Relaxed surfaces of CaHf2P3 (P63/mmc)

Miller indices refer to the conventional cell with roughly a = 3.7 Å, c = 19.5 Å. A slab's termination, or an adsorbate's site, needn't be the most stable one. Unless it was free, the lattice is the bulk crystal's, which may come from another functional.

A (10-10) slab (8 Ca, 16 Hf and 24 P atoms), relaxed in r2SCAN:
48
Lattice="3.7844 0 0 0 19.378 0 0 0 31.4071" pbc="T T F"
P 0 14.534 7.738
Hf 1.892 13.026 8.842
Hf 1.892 16.041 8.842
P 0 11.477 9.659
P 0 17.59 9.659
Ca 1.892 0.079 10.735
Ca 1.892 9.61 10.735
P 1.892 14.534 10.902
P 0 1.968 11.809
P 0 7.721 11.809
Hf 0 12.9 11.951
Hf 0 16.167 11.951
P 1.892 11.468 12.963
P 1.892 17.599 12.963
Hf 1.892 3.139 13.102
Hf 1.892 6.55 13.102
Ca 0 0.034 14.033
P 0 4.845 14.039
Ca 0 9.655 14.033
P 0 14.534 14.04
Hf 1.892 12.961 15.122
Hf 1.892 16.106 15.122
P 1.892 1.806 15.211
P 1.892 7.883 15.211
P 0 11.495 16.196
P 0 17.572 16.196
Hf 0 3.272 16.286
Hf 0 6.417 16.286
P 1.892 4.845 17.367
Ca 1.892 9.723 17.374
P 1.892 14.534 17.368
Ca 1.892 19.344 17.374
Hf 0 12.828 18.305
Hf 0 16.239 18.305
P 0 1.779 18.444
P 0 7.91 18.444
Hf 1.892 3.211 19.456
Hf 1.892 6.478 19.456
P 1.892 11.657 19.598
P 1.892 17.41 19.598
P 0 4.845 20.505
Ca 0 9.768 20.672
Ca 0 19.299 20.672
P 1.892 1.788 21.748
P 1.892 7.901 21.748
Hf 0 3.337 22.565
Hf 0 6.352 22.565
P 1.892 4.845 23.669

A (10-16) slab (10 Ca, 20 Hf and 30 P atoms), relaxed in r2SCAN:
60
Lattice="3.7844 0 0 0 27.608 0 0 0 26.5221" pbc="T T F"
P 0 3.26 7.646
P 0 6.937 7.934
Hf 1.892 5.123 8.04
Hf 0 0.756 8.327
P 0 25.841 8.388
Ca 1.892 9.108 8.476
P 0 19.939 8.743
Ca 0 22.943 8.707
P 0 11.301 9.07
Hf 1.892 12.969 9.646
Hf 0 17.663 9.642
P 0 14.952 9.738
P 1.892 1.081 9.964
Hf 1.892 25.983 10.188
Hf 0 2.973 10.338
P 1.892 4.756 10.505
P 1.892 23.435 10.667
Ca 0 6.847 10.844
Ca 1.892 20.583 10.854
P 1.892 17.763 11.262
P 1.892 8.919 11.36
Hf 0 10.675 11.682
Hf 1.892 15.197 11.785
P 1.892 12.554 12.141
P 0 26.313 12.166
Hf 0 23.661 12.496
Hf 1.892 0.585 12.627
P 0 2.355 12.854
P 0 21.106 12.983
Ca 1.892 4.466 13.261
Ca 0 18.27 13.261
P 0 15.435 13.539
P 0 6.578 13.668
Hf 1.892 8.348 13.895
Hf 0 12.88 14.026
P 0 10.227 14.356
P 1.892 23.986 14.381
Hf 1.892 21.343 14.737
Hf 0 25.866 14.84
P 1.892 0.013 15.163
P 1.892 18.777 15.26
Ca 0 2.086 15.678
Ca 1.892 15.958 15.668
P 1.892 13.106 15.855
P 1.892 4.176 16.017
Hf 0 5.96 16.184
Hf 1.892 10.557 16.335
P 1.892 7.851 16.558
P 0 21.588 16.784
Hf 0 18.877 16.88
Hf 1.892 23.572 16.876
P 0 25.24 17.453
Ca 0 13.597 17.815
P 0 16.601 17.779
Ca 1.892 27.432 18.047
P 0 10.699 18.135
Hf 0 8.176 18.196
Hf 1.892 3.809 18.482
P 0 1.996 18.588
P 0 5.673 18.876

A (0001) slab (4 Ca, 8 Hf and 12 P atoms), relaxed in r2SCAN:
24
Lattice="3.7844 0 0 0 6.5549 0 0 0 34.398" pbc="T T F"
Ca 0 6.539 7.764
P 1.892 1.122 9.326
P 0 4.34 9.349
Hf 0 2.204 10.742
Hf 1.892 5.428 10.734
P 0 0.003 12.351
P 1.892 3.27 12.354
Hf 0 2.184 13.946
Hf 1.892 5.465 13.95
P 1.892 1.092 15.367
P 0 4.37 15.362
Ca 0 0 17.201
Ca 1.892 3.277 17.197
P 0 2.185 19.031
P 1.892 5.462 19.036
Hf 0 4.367 20.448
Hf 1.892 1.094 20.452
P 0 0.008 22.044
P 1.892 3.274 22.047
Hf 1.892 1.073 23.656
Hf 0 4.405 23.664
P 1.892 5.492 25.049
P 0 2.156 25.072
Ca 1.892 3.294 26.634

A (10-12) slab (8 Ca, 16 Hf and 24 P atoms), relaxed in r2SCAN:
48
Lattice="3.7844 0 0 0 20.4567 0 0 0 27.4385" pbc="T T F"
P 0 0.493 7.671
P 0 13.633 7.662
Hf 1.892 11.848 8.265
P 0 10.132 8.546
Ca 1.892 8.03 8.965
Ca 0 18.561 9.032
Hf 1.892 1.185 9.128
Hf 1.892 14.687 9.18
P 0 5.921 9.415
Hf 1.892 4.423 10.298
P 0 15.968 10.422
P 0 2.526 10.629
P 1.892 12.654 10.696
P 1.892 19.701 10.736
Hf 0 10.779 11.168
P 1.892 9.098 11.664
Ca 0 7.053 12.116
Ca 1.892 17.275 12.138
Hf 0 0.294 12.249
Hf 0 13.861 12.199
P 1.892 5.017 12.712
Hf 0 3.285 13.264
P 1.892 14.894 13.645
P 0 11.658 13.683
P 1.892 1.447 13.755
P 0 18.668 13.794
Hf 1.892 9.82 14.174
P 0 8.088 14.726
Hf 1.892 12.812 15.189
Hf 1.892 19.701 15.239
Ca 1.892 6.052 15.322
Ca 0 16.287 15.3
P 0 4.007 15.775
Hf 1.892 2.327 16.27
P 0 0.451 16.743
P 0 13.861 16.702
P 1.892 10.58 16.81
P 1.892 17.594 17.017
Hf 0 8.682 17.14
P 1.892 7.184 18.023
Hf 0 11.92 18.31
Hf 0 18.875 18.259
Ca 1.892 15.001 18.406
Ca 0 5.076 18.473
P 1.892 2.974 18.893
Hf 0 1.257 19.173
P 1.892 12.612 19.767
P 1.892 19.929 19.777

A (10-17) slab (10 Ca, 20 Hf and 30 P atoms), relaxed in r2SCAN with the first 22 atoms held:
60
Lattice="3.7844 0 0 1.8922 30.0307 0 0 0 25.0655" pbc="T T F"
P 3.784 14.386 10.682
Ca 3.784 6.252 11.211
P 1.892 28.149 11.74
P 1.892 8.27 11.907
Hf 1.892 25.448 11.928
Hf 3.784 10.016 12.281
P 1.892 17.163 12.278
Ca 1.892 20.016 12.268
P 1.892 22.868 12.259
Hf 3.784 30.015 12.256
P 3.784 1.731 12.63
Hf 1.892 14.583 12.609
P 1.892 11.882 12.797
Ca 1.892 3.748 13.326
P 3.784 25.645 13.855
P 3.784 5.766 14.022
Hf 3.784 22.944 14.043
Hf 1.892 7.512 14.395
P 3.784 14.659 14.392
Ca 3.784 17.512 14.383
P 3.784 20.364 14.374
Hf 1.892 27.512 14.371
P 3.784 3.004 7.564
P 1.892 13.409 7.694
P 1.892 22.042 7.916
P 1.892 27.935 7.938
Hf 3.784 0.438 8.024
Ca 1.892 25.017 8.085
Hf 1.892 4.823 8.162
Hf 3.784 14.974 8.216
P 3.784 6.615 8.264
P 1.892 16.997 8.503
Hf 1.892 19.696 8.629
Ca 1.892 8.685 8.966
P 1.892 0.642 9.674
Hf 3.784 27.958 9.737
P 3.784 10.748 9.754
Hf 1.892 12.48 10.066
Ca 3.784 22.517 10.081
P 3.784 25.375 10.087
Hf 3.784 2.501 10.197
P 3.784 19.686 10.253
Hf 3.784 17.08 10.518
P 1.892 4.246 10.584
Hf 3.784 12.092 14.805
P 3.784 29.3 14.827
P 3.784 9.382 14.881
Ca 3.784 1.411 15.504
Hf 1.892 20.302 15.976
P 1.892 23.041 16.069
P 1.892 3.413 16.321
Hf 3.784 24.975 16.278
Hf 3.784 5.21 16.435
Ca 1.892 15.01 16.404
Hf 1.892 9.604 16.53
P 1.892 12.129 16.611
P 1.892 17.948 16.602
P 1.892 26.604 16.941
P 1.892 7.037 17.024
Ca 3.784 28.476 17.484

A (10-17) slab (10 Ca, 20 Hf and 30 P atoms), relaxed in r2SCAN with the first 25 atoms held:
60
Lattice="3.7844 0 0 1.8922 30.0307 0 0 0 26.6516" pbc="T T F"
Ca 3.784 6.252 11.211
P 1.892 28.149 11.74
P 1.892 8.27 11.907
Hf 1.892 25.448 11.928
Hf 3.784 10.016 12.281
P 1.892 17.163 12.278
Ca 1.892 20.016 12.268
P 1.892 22.868 12.259
Hf 3.784 30.015 12.256
P 3.784 1.731 12.63
Hf 1.892 14.583 12.609
P 1.892 11.882 12.797
Ca 1.892 3.748 13.326
P 3.784 25.645 13.855
P 3.784 5.766 14.022
Hf 3.784 22.944 14.043
Hf 1.892 7.512 14.395
P 3.784 14.659 14.392
Ca 3.784 17.512 14.383
P 3.784 20.364 14.374
Hf 1.892 27.512 14.371
Hf 3.784 12.079 14.723
P 3.784 29.257 14.745
P 3.784 9.378 14.912
Ca 3.784 1.244 15.441
P 3.784 3.046 7.568
Hf 3.784 0.494 8.022
P 1.892 28.014 7.951
Ca 1.892 25.305 8.087
Hf 1.892 4.865 8.171
P 3.784 6.654 8.27
Ca 1.892 8.722 9.022
P 1.892 0.663 9.676
P 3.784 10.841 9.711
Hf 3.784 27.975 9.783
P 3.784 19.528 10.086
P 3.784 25.339 10.091
Hf 3.784 2.531 10.205
Ca 3.784 22.415 10.219
Hf 1.892 12.479 10.352
P 1.892 4.265 10.588
P 3.784 14.448 10.594
Hf 3.784 17.173 10.687
Hf 1.892 20.315 15.972
P 1.892 3.231 16.057
P 1.892 23.061 16.065
Hf 3.784 25.032 16.292
Hf 3.784 4.981 16.442
Ca 1.892 15.003 16.405
P 1.892 12.158 16.486
P 1.892 17.956 16.565
P 1.892 26.682 16.931
P 1.892 6.841 16.985
Hf 1.892 9.643 16.968
Ca 3.784 28.806 17.646
P 3.784 0.839 18.374
Hf 1.892 2.637 18.473
Hf 3.784 7.024 18.651
P 3.784 9.507 18.671
P 3.784 4.445 19.076

A (10-15) slab (10 Ca, 20 Hf and 30 P atoms), relaxed in r2SCAN with the first 22 atoms held:
60
Lattice="3.7844 0 0 1.8922 25.3781 0 0 0 27.3916" pbc="T T F"
P 3.784 21.84 11.405
Ca 3.784 19.029 11.889
P 3.784 16.218 12.374
P 1.892 24.845 12.515
Hf 1.892 1.393 12.713
P 3.784 3.177 12.791
Ca 1.892 5.282 13.141
Hf 3.784 13.729 13.13
Hf 1.892 22.213 13.151
P 3.784 7.387 13.491
Hf 1.892 9.171 13.568
P 3.784 11.097 13.766
P 1.892 19.724 13.908
Ca 1.892 16.913 14.392
P 1.892 14.102 14.876
P 3.784 22.728 15.018
Hf 1.892 24.655 15.216
P 1.892 1.06 15.294
Ca 3.784 3.166 15.643
Hf 1.892 11.613 15.633
Hf 3.784 20.097 15.654
P 1.892 5.271 15.993
P 3.784 3.585 7.569
P 3.784 7.246 7.634
Hf 1.892 5.468 7.856
Ca 1.892 9.38 8.01
P 3.784 11.534 8.386
Hf 3.784 17.543 8.446
Hf 3.784 1.156 8.461
P 3.784 15.129 8.727
Hf 1.892 13.227 8.793
P 1.892 24.04 8.801
Ca 1.892 21.33 9.439
P 1.892 18.422 9.78
P 1.892 1.619 10.058
Hf 3.784 3.54 10.263
P 1.892 5.318 10.342
Ca 3.784 7.4 10.595
Hf 1.892 15.739 10.646
Hf 3.784 24.339 10.583
P 1.892 9.479 10.954
Hf 3.784 11.231 11.063
P 1.892 13.16 11.305
Hf 3.784 7.094 16.121
P 1.892 9.008 16.298
P 3.784 17.587 16.353
Ca 3.784 14.808 16.979
P 3.784 11.986 17.386
Hf 3.784 22.538 17.529
P 1.892 20.553 17.624
P 1.892 24.254 17.876
Hf 1.892 17.851 17.954
Ca 1.892 1.081 18.232
Hf 1.892 5.002 18.448
Hf 3.784 9.527 18.443
P 3.784 3.2 18.608
P 3.784 6.826 18.699
P 1.892 15.667 19.015
Ca 1.892 12.679 19.37
P 1.892 9.994 19.979

A (10-11) slab (8 Ca, 16 Hf and 24 P atoms), relaxed in r2SCAN with the first 21 atoms held:
48
Lattice="3.7844 0 0 1.8922 19.6532 0 0 0 29.5619" pbc="T T F"
Hf 3.784 15.178 12.085
P 3.784 3.684 12.357
P 1.892 10.45 12.394
P 1.892 0.533 12.932
Ca 3.784 8.46 13.165
P 1.892 16.388 13.398
P 1.892 6.47 13.937
P 3.784 13.237 13.973
Hf 3.784 1.743 14.245
Hf 3.784 4.896 14.778
Hf 1.892 11.478 14.784
Ca 3.784 18.014 14.781
Hf 1.892 14.631 15.317
P 1.892 3.137 15.589
P 3.784 9.904 15.625
P 1.892 19.639 16.164
Ca 1.892 7.914 16.397
P 3.784 15.841 16.63
P 3.784 5.924 17.168
P 1.892 12.69 17.205
Hf 1.892 1.196 17.477
P 3.784 14.273 7.663
Ca 3.784 19.318 8.461
Hf 1.892 12.608 8.552
Hf 1.892 15.572 8.97
P 3.784 10.956 9.113
P 3.784 1.255 9.624
Ca 1.892 8.951 9.891
P 3.784 16.99 10.082
P 3.784 6.909 10.603
P 1.892 13.781 10.813
Hf 1.892 2.228 11.125
Ca 1.892 18.549 11.53
Hf 1.892 5.514 11.646
Hf 3.784 12.005 11.601
Hf 1.892 4.392 17.946
Hf 3.784 10.858 17.893
Ca 1.892 17.394 18.275
Hf 3.784 14.21 18.533
P 3.784 2.643 18.752
P 1.892 9.475 18.936
P 3.784 19.167 19.501
Ca 3.784 7.46 19.672
P 1.892 15.044 19.88
P 1.892 5.469 20.425
Hf 3.784 0.853 20.588
Hf 3.784 3.834 21.016
P 1.892 2.186 21.887

A (10-18) slab (12 Ca, 24 Hf and 36 P atoms), relaxed in r2SCAN with the first 32 atoms held:
72
Lattice="3.7844 0 0 0 32.6032 0 0 0 26.7078" pbc="T T F"
P 0 24.485 11.23
Hf 0 0.172 11.419
P 0 2.879 11.406
Ca 0 11.03 11.406
P 0 19.181 11.406
Hf 0 21.888 11.393
Ca 0 27.332 11.406
P 0 30.179 11.582
Hf 1.892 4.708 12.042
P 1.892 12.999 12.231
P 0 6.426 12.529
Hf 0 14.716 12.717
P 1.892 21.849 13.178
Hf 1.892 19.253 13.341
P 1.892 0.244 13.354
Ca 1.892 8.394 13.354
P 1.892 16.545 13.354
Ca 1.892 24.696 13.354
Hf 1.892 30.139 13.367
P 1.892 27.543 13.53
Hf 0 2.073 13.99
P 0 10.363 14.179
P 1.892 3.79 14.477
Hf 1.892 12.081 14.665
P 0 19.213 15.126
Ca 0 5.759 15.302
P 0 13.91 15.302
Hf 0 16.617 15.289
Ca 0 22.06 15.302
Hf 0 27.504 15.315
P 0 30.211 15.302
P 0 24.907 15.478
Ca 0 0.281 7.572
P 0 2.99 7.612
P 0 8.058 7.556
Hf 0 5.489 7.853
Hf 1.892 9.826 8.276
P 1.892 18.38 8.354
P 0 11.602 8.488
Hf 0 19.905 8.976
P 1.892 26.988 9.161
Ca 1.892 13.607 9.334
Hf 1.892 2.849 9.427
P 1.892 21.899 9.384
P 1.892 5.552 9.515
Ca 1.892 29.861 9.509
P 1.892 0.182 9.581
Hf 1.892 24.595 9.64
Hf 0 7.382 10.162
P 0 15.61 10.238
P 1.892 9.086 10.654
Hf 1.892 17.306 10.668
Hf 1.892 32.013 15.953
P 1.892 7.708 16.052
P 0 1.174 16.5
Hf 0 9.431 16.546
P 1.892 16.585 17.059
Hf 1.892 24.74 17.07
P 1.892 11.255 17.204
Ca 1.892 19.426 17.162
Ca 1.892 3.267 17.302
P 1.892 27.467 17.338
Hf 1.892 14.05 17.373
P 1.892 22.351 17.544
Hf 0 29.372 17.681
P 0 5.201 18.234
Hf 1.892 6.992 18.432
P 1.892 30.957 18.457
Hf 0 11.334 18.879
Ca 0 0.183 19.102
P 0 13.807 19.066
P 0 8.743 19.153

A (10-14) slab (16 Ca, 32 Hf and 48 P atoms), relaxed in r2SCAN with the first 44 atoms held:
96
Lattice="7.5689 0 0 0 23.396 0 0 0 25.8783" pbc="T T F"
P 0 0.385 11.016
P 3.784 0.385 11.016
Ca 1.892 2.516 11.138
Ca 5.677 2.516 11.138
Hf 1.892 6.428 11.147
Hf 5.677 6.428 11.147
P 0 8.365 11.138
P 3.784 8.365 11.138
Ca 1.892 14.214 11.138
Ca 5.677 14.214 11.138
P 0 20.063 11.138
P 3.784 20.063 11.138
Hf 1.892 21.999 11.129
Hf 5.677 21.999 11.129
P 0 4.646 11.261
P 3.784 4.646 11.261
P 1.892 11.471 11.921
P 5.677 11.471 11.921
Hf 0 17.514 12.052
Hf 3.784 17.514 12.052
Hf 1.892 9.077 12.939
Hf 5.677 9.077 12.939
P 0 15.12 13.071
P 3.784 15.12 13.071
P 1.892 21.944 13.73
P 5.677 21.944 13.73
Hf 0 20.163 13.844
Hf 3.784 20.163 13.844
Ca 0 0.679 13.853
Ca 3.784 0.679 13.853
Hf 0 4.592 13.862
Hf 3.784 4.592 13.862
P 1.892 6.528 13.853
P 5.677 6.528 13.853
Ca 0 12.377 13.853
Ca 3.784 12.377 13.853
P 1.892 18.226 13.853
P 5.677 18.226 13.853
P 1.892 2.81 13.975
P 5.677 2.81 13.975
P 0 9.634 14.635
P 3.784 9.634 14.635
Hf 1.892 15.678 14.767
Hf 5.677 15.678 14.767
P 3.787 18.788 7.561
P 7.566 18.788 7.561
Hf 1.892 12.488 7.922
P 1.892 2.154 8.192
P 5.677 2.153 8.182
Ca 0.009 4.281 8.348
Ca 3.775 4.281 8.348
P 1.892 10.095 8.431
Hf 3.786 0.393 8.545
Hf 7.567 0.393 8.545
P 5.677 6.428 8.457
P 1.892 6.501 8.452
P 5.677 10.034 8.498
Ca 3.786 16.23 8.478
Ca 7.568 16.23 8.478
P 1.892 21.967 8.512
P 5.677 21.966 8.515
Hf 3.848 8.196 8.643
Hf 7.505 8.196 8.643
P 3.814 13.361 9.049
P 7.539 13.361 9.049
Hf 5.677 19.349 9.075
Hf 1.892 19.35 9.07
Hf 3.827 10.92 10.213
Hf 7.526 10.92 10.213
P 1.892 17.002 10.365
P 5.677 16.989 10.367
Hf 0.099 7.257 15.72
Hf 3.686 7.257 15.72
P 5.677 13.154 15.665
P 1.892 13.256 16.196
Hf 1.892 18.369 16.348
Hf 1.892 2.692 16.442
Hf 5.677 2.663 16.441
Hf 5.677 18.381 16.352
Ca 1.892 10.347 16.547
Ca 5.677 10.419 16.518
P 0.005 20.099 16.542
P 3.78 20.099 16.542
P 0.012 4.623 16.581
P 3.773 4.623 16.581
P 3.8 16.494 16.582
P 7.554 16.494 16.582
Ca 1.892 22.241 16.631
Ca 5.677 22.243 16.626
P 0.016 0.99 16.832
P 3.769 0.99 16.832
Hf 4.058 14.134 17.226
Hf 7.296 14.134 17.226
P 1.892 7.729 17.375
P 5.677 7.778 17.382
Hf 5.677 5.449 17.879

A (10-18) slab (12 Ca, 24 Hf and 36 P atoms), relaxed in r2SCAN with the first 28 atoms held:
72
Lattice="3.7844 0 0 0 32.6032 0 0 0 27.0055" pbc="T T F"
Hf 0 24.133 11.217
P 0 32.423 11.406
P 1.892 25.851 11.704
Hf 1.892 1.538 11.892
P 0 8.671 12.353
P 0 3.367 12.529
Hf 0 6.074 12.516
Ca 0 11.518 12.529
Hf 0 16.961 12.542
P 0 19.668 12.529
Ca 0 27.819 12.529
P 0 14.364 12.705
Hf 1.892 21.497 13.165
P 1.892 29.787 13.354
P 0 23.215 13.652
Hf 0 31.505 13.84
P 1.892 6.035 14.301
P 1.892 0.731 14.477
Hf 1.892 3.438 14.464
Ca 1.892 8.882 14.477
Hf 1.892 14.325 14.49
P 1.892 17.033 14.477
Ca 1.892 25.183 14.477
P 1.892 11.729 14.653
Hf 0 18.861 15.113
P 0 27.152 15.302
P 1.892 20.579 15.6
Hf 1.892 28.87 15.788
P 0 5.244 7.545
Hf 1.892 6.77 8.169
P 0 13.825 8.313
P 0 8.757 8.585
P 0 24.8 8.625
Ca 0 0.702 8.734
Ca 0 16.785 8.678
P 0 19.687 8.709
Hf 0 11.444 8.869
Hf 0 22.206 8.946
Hf 1.892 26.578 9.337
P 1.892 2.509 9.427
P 0 28.368 9.574
Hf 0 4.214 9.874
P 1.892 11.336 10.484
Ca 1.892 14.165 10.501
Hf 1.892 19.608 10.505
Ca 1.892 30.307 10.531
P 1.892 6.024 10.606
Hf 1.892 8.724 10.59
P 1.892 22.309 10.61
P 1.892 17.003 10.698
P 0 3.396 16.307
Hf 0 11.676 16.416
P 0 14.375 16.4
P 0 30.693 16.395
Hf 0 0.792 16.5
Ca 0 6.234 16.504
P 0 9.063 16.521
Ca 0 22.696 16.474
Hf 1.892 16.185 17.131
P 1.892 24.635 17.432
P 0 17.891 17.578
Hf 0 26.424 17.669
Hf 1.892 8.955 18.137
Hf 1.892 30.796 18.06
P 1.892 0.713 18.297
Ca 1.892 3.614 18.328
Ca 1.892 19.697 18.271
P 1.892 11.643 18.421
P 1.892 28.203 18.38
P 1.892 6.574 18.692
Hf 0 13.629 18.836
P 1.892 15.155 19.461

A (10-19) slab (12 Ca, 24 Hf and 36 P atoms), relaxed in r2SCAN with the first 27 atoms held:
72
Lattice="3.7844 0 0 1.8922 35.2927 0 0 0 25.7844" pbc="T T F"
P 1.892 8.879 11.076
P 3.784 15.457 11.142
Ca 1.892 29.814 11.109
P 1.892 32.647 11.442
Hf 1.892 35.249 11.422
P 3.784 2.66 11.559
Hf 1.892 17.146 11.722
Ca 3.784 10.798 12.009
Hf 1.892 4.451 12.295
P 3.784 18.937 12.459
Hf 3.784 21.641 12.595
P 3.784 24.242 12.576
P 3.784 6.139 12.876
P 1.892 12.718 12.941
Ca 3.784 27.075 12.909
P 3.784 29.908 13.241
Hf 3.784 32.509 13.222
P 3.784 35.213 13.358
Hf 3.784 14.407 13.522
Ca 1.892 8.059 13.808
Hf 3.784 1.712 14.095
P 1.892 16.197 14.258
Hf 1.892 18.901 14.395
P 1.892 21.503 14.375
P 1.892 3.4 14.675
P 3.784 9.979 14.741
Ca 1.892 24.336 14.708
Ca 3.784 0.262 7.584
P 3.784 21.072 7.591
P 3.784 2.964 7.78
P 3.784 8.03 7.963
Hf 3.784 5.448 8.14
Hf 1.892 22.554 8.304
Ca 3.784 16.485 8.534
Hf 1.892 9.76 8.762
P 3.784 24.518 8.824
P 3.784 29.579 8.865
P 3.784 11.529 9.097
P 1.892 18.245 9.302
Hf 3.784 27.173 9.279
Ca 3.784 32.436 9.356
P 1.892 0.058 9.581
Hf 1.892 2.72 9.592
P 1.892 5.416 9.807
Hf 3.784 19.918 9.869
Ca 1.892 13.411 10.169
Hf 3.784 7.199 10.541
P 1.892 21.682 10.7
Hf 1.892 24.379 10.827
P 1.892 26.987 10.882
P 1.892 27.146 14.94
Hf 1.892 29.75 14.992
P 1.892 32.452 15.126
Hf 1.892 11.674 15.274
Ca 3.784 5.466 15.665
P 3.784 13.452 16.021
Hf 3.784 34.203 15.962
P 3.784 18.776 16.158
Hf 3.784 16.222 16.335
Ca 3.784 21.611 16.425
P 3.784 0.598 16.5
Hf 3.784 26.936 16.546
P 1.892 7.331 16.723
P 3.784 24.525 16.95
P 3.784 29.609 16.992
Hf 3.784 9.113 17.055
Ca 1.892 2.363 17.294
Hf 1.892 31.562 17.52
Hf 1.892 13.435 17.701
P 1.892 10.832 17.851
P 1.892 15.899 18.012
P 3.784 33.055 18.227
